Relaxed surfaces of Cu21Pd3Au10Ag2 (C2/m)

Miller indices refer to the conventional cell with roughly a = 7.8 Å, b = 7.8 Å, c = 16.4 Å, beta = 97.0°. A slab's termination, or an adsorbate's site, needn't be the most stable one. Unless it was free, the lattice is the bulk crystal's, which may come from another functional.

A (001) slab (2 Ag, 10 Au, 21 Cu and 3 Pd atoms), relaxed in r2SCAN:
36
Lattice="5.5393 0 0 0.0017 5.5393 0 0 0 28.4971" pbc="T T F"
Ag 0.001 0.001 7.17
Au 2.771 0.001 7.341
Au 0.001 2.771 7.341
Au 2.771 2.77 7.372
Cu 1.34 1.34 9.135
Cu 4.201 1.34 9.135
Cu 1.341 4.201 9.135
Cu 4.202 4.201 9.135
Cu 0 0 10.898
Au 2.77 0.001 10.91
Au 0.001 2.77 10.91
Pd 2.771 2.77 10.93
Cu 1.331 1.331 12.669
Cu 4.21 1.331 12.669
Cu 1.332 4.209 12.669
Cu 4.21 4.209 12.669
Cu 0 0 14.249
Cu 2.77 0 14.249
Cu 0.001 2.77 14.249
Pd 2.771 2.77 14.249
Cu 1.331 1.33 15.828
Cu 4.209 1.33 15.828
Cu 1.331 4.209 15.828
Cu 4.21 4.209 15.828
Cu 0 0 17.599
Pd 2.77 2.769 17.567
Au 5.54 2.769 17.587
Au 2.771 5.539 17.587
Cu 1.339 1.339 19.363
Cu 4.2 1.338 19.362
Cu 1.34 4.199 19.362
Cu 4.201 4.199 19.362
Au 2.77 2.769 21.125
Au 5.54 2.769 21.156
Au 2.77 5.539 21.156
Ag 5.54 5.538 21.327
